Relaxed structures: In0.1875Ga0.8125P/GaP0.5Sb0.5 on GaAs(001)

Each layer is strained to the substrate's lattice, and an alloy is one quasirandom cell.

A superlattice of the two layers (Ga44In4P38Sb10), relaxed in r2SCAN:
96
Lattice="7.9917 0 0 0 7.9917 0 0 0 33.7729" pbc="T T T"
Ga 7.99 3.99 0.55
In 7.963 0.008 0.597
Ga 4.022 0.113 0.649
Ga 3.993 3.884 0.603
P 2.003 3.977 1.926
P 5.983 3.979 1.93
P 2.094 0.025 2.01
P 5.894 0.028 2.059
Ga 2.024 2.016 3.321
Ga 5.963 2.028 3.338
Ga 2.053 5.984 3.28
Ga 5.938 5.976 3.294
P 0.002 5.993 4.508
P 0.001 2.006 4.564
P 3.99 2.018 4.719
P 3.992 5.981 4.711
Ga 3.993 0.002 6.071
In 0 4.014 6.075
Ga 3.992 4.001 6.066
In 7.99 7.981 6.069
P 2.109 4.002 7.489
P 5.879 4.002 7.49
P 2.094 7.99 7.512
P 5.894 7.989 7.513
Ga 2.053 2.018 8.817
Ga 5.936 2.015 8.822
Ga 2.054 5.978 8.823
Ga 5.934 5.979 8.828
P 0.002 2.094 10.064
P 0.002 5.901 10.067
P 3.99 2 10.225
P 3.989 5.992 10.225
In 0.016 0.002 11.499
Ga 7.991 3.996 11.499
Ga 3.993 3.999 11.556
Ga 3.985 7.989 11.552
P 1.989 3.998 12.879
P 6 3.998 12.871
P 5.909 7.989 12.911
P 2.086 7.988 12.966
Ga 2.022 2.018 14.242
Ga 5.965 1.989 14.201
Ga 5.984 6.003 14.216
Ga 2.008 5.972 14.261
P 7.968 1.976 15.507
P 4.016 2.004 15.585
P 4.02 5.988 15.585
P 7.971 6.004 15.556
Ga 7.885 3.958 16.814
Ga 7.983 0.024 16.899
Ga 4.119 3.998 16.892
Ga 4.002 7.989 16.937
P 1.974 0.026 18.269
P 6.013 0.01 18.257
P 6.03 3.97 18.277
Sb 1.979 3.986 18.35
Ga 6.09 5.996 19.565
Ga 6.01 1.974 19.652
Ga 1.864 6.174 19.728
Ga 1.995 1.836 19.808
P 4.049 1.912 21.071
P 7.951 1.947 21.07
P 7.925 6.052 21.069
Sb 4.027 6.022 21.16
Ga 7.976 3.999 22.324
Ga 7.868 0.009 22.486
Ga 3.994 3.782 22.492
Ga 4.162 0.16 22.659
P 6.069 0.079 24.031
Sb 1.936 3.916 24.048
Sb 1.966 0.046 24.069
Sb 6.038 3.958 24.052
Ga 6.006 6.184 25.421
Ga 6.142 1.846 25.603
Ga 2.018 5.972 25.604
Ga 1.808 1.983 25.787
Sb 7.943 6.027 27.141
Sb 4.033 1.941 27.152
P 7.911 1.921 27.176
Sb 4.073 6.071 27.155
Ga 7.827 3.829 28.549
Ga 7.982 0.125 28.735
Ga 4.21 4 28.679
Ga 3.989 0.018 28.901
Sb 1.986 3.967 30.018
P 6.056 3.943 30.113
P 6.042 0.042 30.157
P 1.936 0.069 30.164
Ga 6.138 5.976 31.396
Ga 1.828 6.104 31.479
Ga 2.009 1.935 31.645
Ga 5.996 2.005 31.559
P 7.978 2.077 32.91
P 7.961 5.924 32.899
Sb 4.004 6.012 32.889
P 4.018 1.977 32.964
